Relaxed structures from a DFT study of an O vacancy near the interface of amorphous Al2O3 on amorphous SiO2

They can include metastable forms and reference structures, such as a clean host or a free molecule. Learned potentials proposed many of the starting structures, and made any amorphous part.

A periodic cell (Al104O295Si70, charge +2), relaxed in HSE06:
469
Lattice="11 11 0 -11 11 0 0 0 24.3453" pbc="T T T"
Al 2.19 8.911 0.025
Al 5.345 12.086 0.01
Al 2.384 19.442 0.034
Al 2.542 2.848 0.106
Al -5.554 11.994 0.107
Al 2.466 13.935 0.12
Si -3.873 7.423 0.227
O 4.012 8.976 0.243
O 2.905 17.358 0.215
O 1.032 1.917 0.318
O 3.026 6.161 0.299
Si 7.073 7.511 0.304
O -6.813 8.745 0.339
O 0.963 13.065 0.299
Si -2.097 5.173 0.426
Si -2.15 16.277 0.422
O -6.841 13.148 0.46
O 4.056 13.209 0.457
O -8.621 10.324 0.581
Al 6 15.826 0.58
Al -5.03 15.898 0.601
O 2.21 10.603 0.669
Al -10.135 11.209 0.824
Al -0.515 13.925 0.824
Al -0.462 2.828 0.853
Al 0.524 11.411 0.864
O -3.349 4.364 1.131
O -1.569 1.581 1.193
O -4.916 6.55 1.17
O 6.013 6.619 1.205
Al -1.142 7.78 1.199
O -2.904 8.336 1.204
O -1.319 12.434 1.239
O -3.374 15.44 1.153
Al -1.147 18.878 1.194
O 8.083 8.379 1.273
O -1.458 6.073 1.646
O 1.854 8.142 1.595
Al -7.16 10.045 1.592
Al 3.729 10.254 1.57
O 5.153 11.29 1.649
O -1.466 17.142 1.64
O -5.827 11.194 1.717
O 1.865 19.032 1.683
O 2.638 3.545 1.751
O 2.617 14.706 1.752
Al 2.398 6.461 1.881
Al 2.394 17.358 1.935
Al -6.792 13.912 2.146
Al 4.157 13.966 2.147
O -5.578 15.13 2.07
O 5.434 15.118 2.067
O -0.06 3.554 2.414
O -0.128 14.613 2.394
O -0.488 8.534 2.58
O -10.342 10.899 2.568
O 0.51 10.906 2.594
Al -2.45 12.261 2.558
Al 8.514 12.299 2.59
O -0.464 19.561 2.606
Al -3.572 9.096 2.808
O -3.47 10.841 2.762
O 7.478 10.883 2.782
O 1.227 5.573 2.859
Al -5.555 6.784 2.911
Al 5.41 6.845 2.944
O -5.174 8.463 2.936
Al 7.417 9.142 2.853
Al 1.222 9.264 2.859
O 1.177 16.576 2.914
Al 1.27 20.21 2.892
Al -3.863 4.136 2.996
Al -0.646 5.173 2.967
O 5.824 8.51 2.999
O -3.887 13.283 3.009
Al -3.889 15.144 2.982
Al -0.704 16.225 2.971
O 7.087 13.306 3.1
Al 1.562 3.711 3.151
O 3.658 6.559 3.192
O -7.914 9.884 3.166
O 3.046 9.98 3.152
Al -5.045 11.865 3.243
Al 5.92 11.905 3.232
Al 1.499 14.734 3.166
O 3.694 17.46 3.188
O -6.556 12.987 3.625
O 4.382 13.01 3.602
O -2.23 4.416 3.671
O -2.27 15.452 3.677
O 1.659 2.042 3.936
O -4.633 5.619 3.932
O 1.625 13.051 3.874
O -4.681 16.638 3.93
Al 0.331 0.919 3.967
Al 0.282 11.948 3.994
O -1.448 12.394 4.009
O 9.597 12.36 3.988
O -2.608 8.382 4.072
O 8.408 8.431 4.093
O -0.791 6.269 4.324
Al -0.804 8.002 4.313
O -0.828 17.292 4.342
Al -0.798 19.021 4.333
O 2.799 4.114 4.394
O 2.733 15.11 4.424
O 0.959 8.608 4.491
O 0.986 19.572 4.53
Al 3.026 5.805 4.732
Al -7.134 10.308 4.673
Al 3.846 10.356 4.666
O -5.439 10.814 4.653
O 5.532 10.901 4.675
Al 3.047 16.78 4.783
Al -7.839 13.369 4.972
Al 3.118 13.382 4.972
Al -1.86 5.192 5.323
Al -1.899 16.212 5.333
Al -1.612 2.366 5.429
O -0.145 3.289 5.444
O -10.75 10.913 5.481
O 0.208 10.941 5.5
Al -1.64 13.357 5.478
O -0.138 14.221 5.495
O -7.438 8.832 5.624
O 3.543 8.859 5.577
O -7.997 11.552 5.602
O 2.952 11.582 5.592
Al -4.812 16.972 5.748
O 4.361 5.788 5.838
Al -4.775 5.942 5.767
Al -3.113 8.216 5.78
Al 7.88 8.234 5.791
O 4.415 16.707 5.83
Al 1.864 8.377 5.933
O -2.985 6.394 6.016
O -3.021 17.409 6.004
Al 1.88 19.353 5.984
O -2.633 3.659 6.058
O 1.961 6.631 6.065
O 6.095 7.761 6.137
O -3.034 10.03 6.101
O 7.958 10.053 6.116
O -2.661 14.668 6.056
O 2.005 17.612 6.128
O -4.893 7.735 6.162
O -1.171 8.346 6.177
Al -4.504 11.018 6.201
Al 6.494 11.06 6.227
O -1.166 19.36 6.187
Al 9.686 10.419 6.438
Al -1.326 10.424 6.463
O -4.473 12.675 6.492
Al -9.393 11.167 6.592
Al 1.573 11.185 6.601
O -0.709 5.475 6.723
O 6.569 12.685 6.658
O -7.522 13.999 6.678
O 3.496 13.991 6.683
O -0.719 16.466 6.712
Al 4.712 8.555 6.841
O -1.584 12.221 6.806
O 9.476 12.226 6.753
Al -6.265 8.544 6.888
Al -0.072 3.91 7.043
O -4.967 15.604 6.985
O 6.107 15.61 7.046
Al -3.971 14.17 7.086
Al -0.056 14.915 7.067
Al 4.275 4.581 7.24
O 5.573 10.019 7.246
Al 7.128 14.189 7.188
O 1.679 9.534 7.329
O -5.391 10.008 7.284
Al 4.342 15.548 7.274
O -9.296 9.536 7.377
Al -1.21 6.913 7.582
Al -1.202 17.898 7.599
O 1.265 1.441 7.739
O 1.491 4.245 7.693
Al 1.772 5.964 7.736
O 1.237 12.469 7.734
O 1.511 15.241 7.715
Al 1.827 16.948 7.824
O -0.888 10.46 8.2
O 10.101 10.465 8.183
Al 2.497 13.822 8.249
Al -0.519 1.288 8.325
Al 2.468 2.833 8.252
O 3.44 5.843 8.34
O 3.523 16.864 8.338
O -0.89 3.084 8.404
O 0.442 6.983 8.423
Al -0.528 12.308 8.354
O -0.916 14.113 8.429
O -2.253 8.09 8.524
O 3.973 8.733 8.482
O -7 8.754 8.535
O 0.443 17.938 8.472
O -2.253 19.097 8.507
O -2.34 16.68 8.704
O -2.236 5.671 8.819
O -3.751 14.256 8.883
Al -8.566 9.399 9.039
Al 2.413 9.384 8.98
Al -5.295 9.565 9.019
Al 5.674 9.576 8.976
O 7.379 14.314 9
O -6.832 14.588 8.99
O 4.26 14.615 8.977
Al -2.063 9.678 9.236
Al 8.907 9.687 9.203
O 7.287 10.336 9.328
Al -2.162 15.027 9.289
Al -1.988 4.025 9.411
Al -3.242 6.965 9.44
O -3.682 10.34 9.361
Al -3.276 17.985 9.389
O 6.179 7.864 9.585
O -4.769 7.882 9.653
O 5.028 11.074 9.72
O -5.948 11.043 9.796
Al -5.24 14.598 9.811
O 1.829 2.745 9.948
Al 5.826 14.624 9.855
O 2.4 10.846 9.951
O 1.943 13.719 9.95
Al 3.613 5.292 10.114
O -8.589 10.861 10.067
Al 3.719 16.33 10.117
O -0.221 0.993 10.173
Al 0.629 6.9 10.192
O -0.202 12.014 10.185
O 1.757 16.443 10.22
O 1.641 5.449 10.257
O 1.855 8.214 10.269
Al 0.671 17.864 10.252
O 1.883 19.211 10.31
O -5.46 16.216 10.42
O 5.611 16.263 10.42
Al 6.633 11.58 10.519
Al -4.332 11.546 10.567
O -1.461 9.817 10.843
O 9.498 9.806 10.815
Al -9.506 12.245 10.783
Al 1.548 12.228 10.797
O 8.256 12.159 10.927
O -1.762 15.091 10.947
O -1.072 4.086 10.956
O -2.735 12.133 11.014
O 3.936 6.834 11.07
Al 3.975 10.801 11.091
O -5.003 13.353 11.089
O 5.911 13.352 11.11
O -3.264 17.708 11.119
O 4.006 17.88 11.098
O -3.224 6.684 11.172
Al -5.145 6.922 11.236
Al 5.795 6.913 11.158
O -0.691 7.206 11.215
Al -7.007 10.809 11.176
Si 9.61 11.346 11.197
Si -1.346 11.359 11.23
O -0.705 18.175 11.211
Al 1.325 3.951 11.261
Al 1.59 14.936 11.309
Si 2.888 7.965 11.569
Si 2.922 18.966 11.62
O 3.238 4.132 11.664
O 3.38 15.129 11.682
O 3.653 9.291 11.851
O 5.778 10.848 11.947
O -7.379 9.323 11.954
O -5.236 10.875 12.034
O 3.04 11.955 12.051
O -7.76 12.118 12.111
Si -1.997 18.019 12.142
O 0.896 2.25 12.223
O -3.332 3.84 12.207
Si -1.953 7.011 12.176
O 0.891 13.383 12.158
Si -1.776 4.201 12.434
Si -2.129 15.256 12.486
Si -4.628 13.754 12.642
Si 6.468 13.865 12.599
O 0.942 15.895 12.646
O 1.947 7.374 12.729
O 5.918 7.677 12.736
O 10.126 11.525 12.715
O -0.78 11.584 12.723
O -3.753 15.058 12.719
O 1.061 4.814 12.813
O -5.006 7.661 12.831
O 1.997 18.327 12.752
O -1.71 5.675 13.06
O -1.833 16.712 13.081
O -2.446 8.165 13.193
O -2.516 19.178 13.154
Si 3.359 4.053 13.266
Si -0.272 13.03 13.269
O -6.152 14.064 13.314
O 5.379 14.811 13.331
Si 3.775 14.993 13.272
Si -0.244 1.866 13.362
O -1.433 14.117 13.35
O -1.222 3.126 13.473
Si 6.03 11.149 13.511
O 6.833 12.581 13.527
Si -7.25 12.66 13.533
Si 1.687 6.045 13.618
Si -4.936 11.123 13.6
O -4.116 12.539 13.571
Si 1.717 16.933 13.561
Si 3.195 12.078 13.682
Si 6.969 8.295 13.765
Si -3.943 8.281 13.853
O 3.143 13.667 13.976
O 3.165 16.292 14.021
O 2.72 2.763 14.104
O 3.193 5.433 14.054
O -4.212 9.871 14.225
O 6.759 9.878 14.171
O 4.587 11.43 14.178
O -6.385 11.558 14.304
O 2.037 11.216 14.393
O 0.78 6.462 14.845
O 0.123 12.848 14.811
O 0.835 17.385 14.811
O 0.036 1.493 14.898
O 6.849 7.486 15.185
O -3.948 7.603 15.315
Si 0.995 11.71 15.533
O 0.111 10.541 16.169
Si 0.119 17.463 16.217
Si 0.124 6.566 16.297
Si -0.214 1.072 16.429
O -0.985 16.299 16.413
O -0.581 18.923 16.399
O -1.134 5.58 16.52
O -0.385 8.065 16.543
O 10.322 10.52 16.513
Si 6.655 7.139 16.718
O 1.862 12.398 16.679
Si -4.122 7.812 16.901
O -9.724 12.129 17.043
O 5.279 6.454 17.156
O -1.304 1.95 17.289
O -5.611 7.328 17.291
O -3.796 9.367 17.321
Si -0.142 9.443 17.328
O -3.202 17.237 17.343
O 1.253 6.164 17.363
O 1.2 17.327 17.387
Si -0.509 20.181 17.378
O 6.676 8.586 17.569
O -2.643 11.987 17.616
O 1.6 3.57 17.744
O -3.203 6.747 17.674
O 1.648 14.76 17.742
Si -1.99 16.242 17.677
O 3.385 8.025 17.838
O -2.523 14.726 17.84
Si -2.047 5.67 17.863
O -7.839 8.324 17.938
Si 1.871 13.204 18.047
O -2.579 4.156 18.125
O -1.416 9.801 18.242
Si -2.891 10.44 18.163
Si 1.762 2.058 18.255
Si 4.218 6.722 18.34
Si -6.797 7.134 18.333
O 1.104 9.305 18.331
Si 1.894 16.237 18.338
O 3.452 16.68 18.338
Si 1.796 5.04 18.365
O 9.163 9.175 18.374
O 0.696 20.136 18.413
Si -2.243 2.611 18.459
O 3.356 5.377 18.543
Si 7.637 9.365 18.504
O 7.366 12.744 18.633
Si -2.792 13.314 18.574
O -7.721 12.807 18.747
O 3.33 13.017 18.692
Si 2.565 8.97 18.868
Si -8.828 8.976 19.028
O -1.264 16.921 18.966
O -1.167 6.273 19.09
O 3.364 10.355 19.053
O 0.829 12.497 19.091
O -4.312 13.182 19.141
O 0.823 1.61 19.499
O -8.345 10.414 19.493
O 7.081 10.349 19.558
O -3.615 10.681 19.605
Si 3.576 11.801 19.721
O 1.001 5.041 19.764
O 4.821 7.063 19.827
O 1.136 16.242 19.774
O -1.577 2.535 19.925
O -6.307 7.33 19.876
Si 6.688 11.94 19.871
O -1.801 13.266 19.87
Si -7.591 11.738 19.968
O 5.119 11.956 20.042
Si -4.552 11.909 20.134
O -6.064 11.403 20.186
O 2.519 8.129 20.255
Si -0.344 16.662 20.297
O 2.251 19.008 20.327
Si -0.313 5.77 20.366
Si 0.941 12.258 20.71
Si 3.783 7.471 21.046
O 2.533 11.982 20.972
Si 1.006 1.519 21.108
Si -7.383 7.534 21.079
O -1.22 15.564 21.08
O -1.321 4.805 21.175
Si -1.212 13.981 21.212
Si -1.181 3.231 21.342
O 0.023 11.1 21.338
O -8.386 12.297 21.297
O 7.179 12.374 21.292
O 0.219 6.79 21.449
O 0.353 13.589 21.407
O -0.163 17.833 21.356
O -4.247 12.408 21.615
O 0.36 2.87 21.7
O 0.16 0.353 21.814
O 4.471 8.636 21.927
O 3.389 17.204 21.935
O 3.406 6.228 21.976
O -6.786 8.68 22.052
O -1.005 8.899 22.058
O -0.956 20.084 22.05
O -2.135 2.74 22.53
Si -0.872 10.424 22.526
O -2.086 13.554 22.495
Si 0.115 7.871 22.614
Si -0.011 18.869 22.577
O -2.364 11.005 22.696
Si 7.857 12.507 22.743
Si 10.155 10.512 22.773
Si -3.17 12.392 22.802
O 1.588 8.485 22.857
O 8.682 11.14 22.92
O 1.509 19.288 22.921
O 2.601 4.004 23.211
O 5.105 10.841 23.2
O 2.484 15.104 23.241
Si 3.506 5.325 23.33
Si -5.952 9.159 23.322
Si 5.005 9.265 23.288
O -5.802 10.724 23.335
Si 3.44 16.381 23.319
O -4.569 8.32 23.464
O -5.932 15.9 23.527
O 6.398 8.512 23.629
O 4.968 15.916 23.597
O -2.962 6.255 23.875
O 6.814 12.847 23.912
O -3.076 17.332 23.9
O -0.182 10.433 23.98
O -0.612 18.388 23.994
O -0.397 7.397 24.066
O -3.974 12.637 24.176
O -1.085 15.258 24.216
O -0.959 4.219 24.261
O -0.262 21.294 24.254

A periodic cell (Al104O295Si70, charge +1, net moment 1 μB), relaxed in HSE06:
469
Lattice="11 11 0 -11 11 0 0 0 24.3453" pbc="T T T"
Al 5.342 12.044 0.041
Al 2.376 19.427 0.049
Al 2.511 2.9 0.143
Al 2.403 8.488 0.054
Al -5.617 12.005 0.111
Al 2.481 13.932 0.146
O 2.906 6.374 0.213
Si -3.875 7.435 0.238
O 2.886 17.345 0.216
Si 7.126 7.457 0.288
O 4.198 8.796 0.292
O 1.035 1.936 0.357
Si -2.099 5.183 0.427
O -6.822 8.725 0.351
O 1.022 12.986 0.357
Si -2.109 16.201 0.429
O -6.896 13.169 0.488
O 4.058 13.177 0.484
O -8.623 10.308 0.601
O 2.37 10.355 0.6
Al 5.995 15.829 0.581
Al -4.997 15.869 0.603
Al -10.124 11.212 0.834
Al 0.844 11.253 0.757
Al -0.507 13.838 0.846
Al -0.482 2.828 0.863
O -3.352 4.369 1.125
O -4.92 6.552 1.171
O 6.052 6.59 1.2
Al -1.149 7.792 1.226
O -2.91 8.344 1.222
O -1.54 12.533 1.191
O 9.415 12.579 1.19
O -3.352 15.393 1.161
Al -1.136 18.828 1.215
O 8.098 8.334 1.283
Al -7.161 10.025 1.611
Al 3.836 10.082 1.59
O -1.425 17.089 1.634
O -1.459 6.077 1.651
O 1.903 8.053 1.697
O -5.857 11.207 1.724
O 5.173 11.233 1.663
O 1.85 19.008 1.693
O 2.641 3.659 1.769
O 2.633 14.71 1.767
Al 2.396 6.369 1.935
Al 2.389 17.333 1.945
O -5.567 15.127 2.074
O 5.438 15.108 2.063
Al -6.812 13.944 2.172
Al 4.166 13.954 2.165
O -0.075 3.549 2.418
O -0.088 14.576 2.393
O 0.608 10.888 2.504
O -0.473 8.547 2.596
O -10.354 10.884 2.571
Al -2.5 12.28 2.567
Al 8.515 12.286 2.596
O -0.475 19.55 2.614
Al -3.589 9.108 2.823
O -3.511 10.85 2.784
O 7.493 10.859 2.786
O 1.197 5.55 2.905
Al -5.562 6.787 2.914
Al 5.434 6.808 2.945
O -5.193 8.471 2.931
Al 7.415 9.118 2.854
Al 1.26 9.227 2.874
Al 1.262 20.196 2.9
Al -3.87 4.126 2.994
Al -0.672 5.165 2.981
O 5.806 8.492 2.969
Al -3.877 15.128 3.004
Al -0.684 16.177 2.988
O 1.194 16.552 2.956
O -3.923 13.285 3.084
O 7.084 13.289 3.089
Al 1.533 3.701 3.187
O 3.687 6.467 3.195
O -7.923 9.869 3.18
O 3.084 9.927 3.163
Al 5.926 11.879 3.237
Al 1.512 14.704 3.193
O 3.692 17.45 3.186
Al -5.078 11.87 3.261
O -6.587 12.997 3.632
O 4.402 12.986 3.607
O -2.242 4.409 3.672
O -2.249 15.413 3.679
O 1.655 2.025 3.917
O -4.64 5.616 3.921
Al 0.305 11.9 3.921
O 1.641 13.019 3.893
O -4.649 16.623 3.939
Al 0.325 0.902 3.974
O -1.415 12.374 3.966
O 9.597 12.36 3.994
O -2.613 8.385 4.068
O 8.39 8.406 4.101
O -0.813 6.269 4.327
Al -0.801 8 4.324
O -0.837 17.28 4.332
Al -0.807 19.007 4.342
O 2.77 4.094 4.427
O 2.767 15.079 4.426
O 0.981 8.569 4.503
O 0.977 19.559 4.533
Al -7.147 10.296 4.694
Al 3.866 10.311 4.681
O -5.462 10.837 4.678
O 5.549 10.861 4.67
Al 3.039 5.773 4.781
Al 3.033 16.762 4.782
Al 3.145 13.349 4.979
Al -7.854 13.355 4.995
Al -1.87 5.189 5.334
Al -1.879 16.195 5.341
Al -1.604 2.359 5.445
O -0.137 3.286 5.444
O 0.232 10.907 5.441
Al -1.611 13.379 5.411
O -0.15 14.323 5.408
O -10.761 10.907 5.487
O -7.444 8.813 5.625
O 3.556 8.818 5.597
O -8.021 11.542 5.606
O 2.979 11.548 5.592
O 4.397 5.735 5.841
Al -4.781 5.941 5.757
Al -3.114 8.216 5.782
Al 7.885 8.22 5.809
O 4.406 16.712 5.824
Al -4.787 16.944 5.773
O -2.996 6.391 6.003
Al 1.873 8.342 5.955
O -2.654 14.652 6.046
O -3.006 17.393 6.014
Al 1.874 19.334 5.985
O -2.636 3.649 6.053
O 1.984 6.601 6.108
O -4.897 7.732 6.143
O -3.036 10.038 6.089
O 7.966 10.042 6.121
O 1.996 17.593 6.13
O 6.102 7.737 6.158
O -1.172 8.351 6.167
Al -4.505 11.027 6.223
Al 6.5 11.041 6.225
O -1.169 19.351 6.191
Al -1.32 10.427 6.425
Al 9.686 10.421 6.461
Al -9.41 11.158 6.61
Al 1.577 11.159 6.572
O -4.455 12.666 6.595
O 6.562 12.675 6.615
O -0.713 5.47 6.723
O -1.525 12.231 6.728
O -7.509 13.975 6.691
O 3.515 13.967 6.678
O -0.715 16.477 6.723
O 9.475 12.224 6.77
Al -6.268 8.522 6.89
Al 4.72 8.53 6.872
Al -0.05 3.912 7.047
Al -0.036 14.925 7.022
O -4.929 15.589 7.023
O 6.097 15.598 7.018
Al -3.912 14.166 7.146
O 5.578 10.006 7.248
Al 7.109 14.176 7.165
Al 4.308 4.55 7.27
O 1.674 9.52 7.329
O -5.397 9.99 7.268
Al 4.337 15.545 7.267
O -9.316 9.517 7.361
Al -1.211 6.9 7.603
Al -1.2 17.904 7.61
O 1.256 1.452 7.734
O 1.513 4.231 7.703
O 1.247 12.457 7.691
O 1.53 15.231 7.678
Al 1.801 5.946 7.811
Al 1.828 16.94 7.844
O -0.907 10.479 8.168
O 10.107 10.472 8.204
Al 2.503 13.807 8.233
Al 2.487 2.816 8.277
O 3.491 5.854 8.337
Al -0.516 12.309 8.315
O 3.531 16.857 8.333
Al -0.508 1.303 8.355
O -0.897 3.098 8.399
O 0.436 6.96 8.448
O -0.9 14.105 8.359
O -2.263 8.111 8.502
O -7.014 8.743 8.519
O 3.973 8.743 8.499
O 0.442 17.948 8.464
O -2.256 19.112 8.511
O -2.312 16.692 8.733
O -2.284 5.691 8.767
Al -8.578 9.386 9.02
Al 2.404 9.377 8.989
Al -5.312 9.593 9.009
Al 5.682 9.594 8.985
O -3.671 14.29 8.951
O 7.347 14.304 8.97
O -6.794 14.598 8.982
O 4.25 14.605 8.971
Al -2.091 9.705 9.211
Al 8.91 9.698 9.228
O 7.292 10.361 9.327
Al -2.051 15.046 9.319
Al -2.034 4.044 9.37
Al -3.262 6.993 9.416
O -3.705 10.374 9.35
Al -3.278 17.993 9.391
O -4.792 7.897 9.621
O 6.189 7.892 9.587
O -5.974 11.088 9.735
O 5.03 11.091 9.721
Al -5.205 14.629 9.829
O 2.397 10.848 9.945
O 1.919 13.716 9.921
Al 5.816 14.624 9.853
O 1.871 2.726 9.975
O -8.604 10.855 9.981
Al 3.657 5.31 10.12
Al 3.71 16.317 10.116
O -0.199 1.016 10.203
O 1.698 5.443 10.206
Al 0.639 6.874 10.228
O -0.21 12.032 10.157
O 1.743 16.444 10.173
Al 0.657 17.866 10.243
O 1.856 8.207 10.275
O 1.875 19.199 10.293
O -5.43 16.27 10.375
O 5.6 16.264 10.411
Al -4.374 11.616 10.548
Al 6.638 11.603 10.524
O 9.485 9.844 10.843
O -1.485 9.852 10.814
Al -9.459 12.229 10.84
Al 1.544 12.228 10.781
O -1.242 4.133 10.925
O 8.257 12.195 10.919
O -1.262 15.163 10.865
O -2.753 12.187 10.969
O -3.245 6.722 11.146
O 3.953 6.855 11.08
Al -7.021 10.831 11.125
Al 3.978 10.802 11.089
O -5.126 13.39 11.106
O 5.904 13.362 11.116
O -3.251 17.736 11.122
O 3.992 17.861 11.092
Al -5.158 6.947 11.215
Al 5.804 6.936 11.163
O -0.714 7.233 11.193
Si -1.376 11.394 11.195
Si 9.612 11.389 11.21
O -0.703 18.242 11.2
Al 1.472 3.95 11.309
Al 1.521 14.942 11.262
Si 2.887 7.967 11.584
Si 2.92 18.967 11.593
O 3.289 4.155 11.678
O 3.325 15.123 11.67
O -7.356 9.317 11.877
O 3.643 9.302 11.859
O 5.787 10.852 11.947
O -5.278 10.928 11.974
O 3.048 11.955 12.047
O -7.966 12 12.067
Si -1.984 18.05 12.139
Si -1.979 7.06 12.158
O 0.917 13.361 12.153
O -3.443 14.94 12.215
O 0.895 2.315 12.27
O -3.417 3.913 12.281
Si -1.845 4.266 12.422
Si -1.871 15.27 12.355
Si -4.617 13.949 12.6
Si 6.43 13.883 12.618
O 0.918 15.925 12.609
O 0.896 4.918 12.669
O 1.941 7.37 12.729
O 5.93 7.717 12.731
O -0.809 11.601 12.695
O 10.11 11.583 12.733
O 2.001 18.348 12.745
O -5.024 7.741 12.782
O -1.778 16.723 13.034
O -1.776 5.737 13.063
O -2.468 8.241 13.147
O -2.503 19.185 13.176
Si 3.704 4.077 13.263
Si -0.24 13.008 13.266
O 5.302 14.781 13.348
O -5.696 14.926 13.304
Si 3.707 14.977 13.262
Si -0.283 1.944 13.365
O -1.312 14.174 13.361
O -1.279 3.185 13.453
Si -5.042 11.232 13.544
Si 6.034 11.163 13.511
O 6.827 12.596 13.53
Si 1.691 16.953 13.538
Si 1.649 5.993 13.564
O -4.29 12.686 13.561
Si 3.189 12.07 13.678
Si -7.891 12.165 13.722
Si 6.978 8.317 13.767
Si -3.971 8.405 13.791
O 3.108 5.379 14.016
O 3.08 13.654 13.982
O -7.881 13.76 14.015
O 3.114 16.281 14.018
O -4.214 10 14.131
O 6.769 9.899 14.181
O 4.591 11.447 14.178
O -6.507 11.45 14.22
O 2.056 11.183 14.403
O 0.751 6.421 14.813
O 0.131 12.798 14.81
O 0.794 17.409 14.78
O -0.039 1.597 14.92
O 6.849 7.504 15.185
O -4.003 7.717 15.258
Si 1.015 11.682 15.541
O 0.135 10.517 16.18
Si 0.092 17.501 16.191
Si 0.112 6.558 16.259
Si -0.263 1.125 16.433
O -1.017 16.343 16.403
O -0.597 18.965 16.378
O -1.129 5.559 16.535
O -0.418 8.054 16.511
O 10.297 10.564 16.513
Si 6.634 7.161 16.712
O 1.865 12.395 16.688
Si -4.146 7.867 16.847
O -9.769 12.177 17.041
O 5.252 6.482 17.139
O -1.357 1.981 17.312
O 1.244 6.211 17.349
O -5.62 7.363 17.279
O -3.829 9.414 17.296
Si -0.168 9.416 17.319
O -3.232 17.265 17.364
O 1.182 17.363 17.355
Si -0.525 20.218 17.365
O -3.204 6.794 17.588
O 6.652 8.613 17.562
O -2.643 12.016 17.611
O 1.583 3.619 17.741
O 1.645 14.795 17.692
Si -2.009 16.277 17.675
Si -2.072 5.706 17.848
O 3.377 8.069 17.843
O -2.532 14.759 17.844
O -7.842 8.37 17.949
Si 1.861 13.244 18.029
O -2.628 4.201 18.138
Si -2.909 10.467 18.138
Si 1.737 2.106 18.242
O -1.445 9.803 18.214
Si 4.201 6.754 18.327
Si -6.805 7.167 18.32
Si 1.879 16.271 18.299
O 3.435 16.717 18.305
Si 1.767 5.09 18.359
O 9.145 9.201 18.36
O 1.054 9.26 18.351
O 0.679 20.152 18.404
Si -2.292 2.657 18.472
Si 7.619 9.394 18.488
O 3.326 5.424 18.562
Si -2.807 13.341 18.566
O -7.749 12.828 18.724
O 7.312 12.797 18.65
O 3.313 13.067 18.698
Si 2.534 8.995 18.87
Si -8.848 9.002 19.034
O 3.285 10.408 19.037
O -1.272 16.964 18.956
O -1.225 6.317 19.098
O 0.804 12.578 19.084
O -4.33 13.201 19.129
O 0.798 1.679 19.494
O -8.401 10.447 19.517
O 7.065 10.383 19.539
O -3.634 10.699 19.582
Si 3.534 11.84 19.721
O 1.124 16.263 19.739
O 0.958 5.095 19.752
O 4.827 7.09 19.808
O -1.618 2.574 19.936
O -6.322 7.329 19.871
Si 6.649 11.963 19.874
O -1.824 13.295 19.867
Si -7.619 11.77 19.953
O -6.093 11.414 20.144
Si -4.577 11.919 20.109
O 5.079 11.95 20.051
O 2.531 8.17 20.268
Si -0.348 16.693 20.28
O 2.242 19.024 20.326
Si -0.355 5.82 20.367
Si 0.9 12.305 20.698
Si 3.794 7.486 21.027
O 2.493 12.034 20.97
Si 0.987 1.565 21.097
Si -7.397 7.53 21.077
O -1.235 15.602 21.059
O -1.346 4.843 21.186
Si -1.262 14.021 21.213
O -0.017 11.12 21.271
O -8.4 12.359 21.281
O 7.137 12.382 21.301
Si -1.217 3.269 21.351
O 0.294 13.604 21.443
O -0.152 17.851 21.353
O 0.178 6.836 21.454
O -4.293 12.395 21.598
O 0.322 2.898 21.716
O 0.157 0.376 21.78
O 3.399 6.225 21.934
O 3.366 17.196 21.931
O 4.501 8.601 21.952
O -0.947 20.105 22.042
O -6.783 8.66 22.058
O -1 8.945 22.09
O -2.187 2.779 22.53
Si -0.879 10.486 22.509
O -2.193 13.641 22.466
Si 0.115 7.909 22.64
Si -0.008 18.888 22.576
O -2.369 11.073 22.69
Si 7.833 12.52 22.743
Si 10.162 10.541 22.753
Si -3.223 12.434 22.794
O 1.613 8.444 22.9
O 8.688 11.169 22.896
O 1.514 19.296 22.925
O 5.147 10.774 23.248
O 2.526 4.091 23.279
Si 3.453 5.394 23.324
Si -5.969 9.156 23.333
Si 5.1 9.197 23.3
O -5.858 10.724 23.348
O 2.487 15.083 23.25
Si 3.428 16.375 23.317
O -4.57 8.344 23.482
O 6.514 8.446 23.557
O 4.96 15.922 23.598
O -6.011 15.954 23.603
O -2.962 6.271 23.88
O -0.157 10.543 23.932
O 6.793 12.832 23.921
O -3.036 17.257 23.902
O -0.612 18.413 23.993
O -0.404 7.429 24.09
O -4.073 12.693 24.136
O -1.023 15.205 24.226
O -0.246 21.341 24.228
O -0.962 4.224 24.265
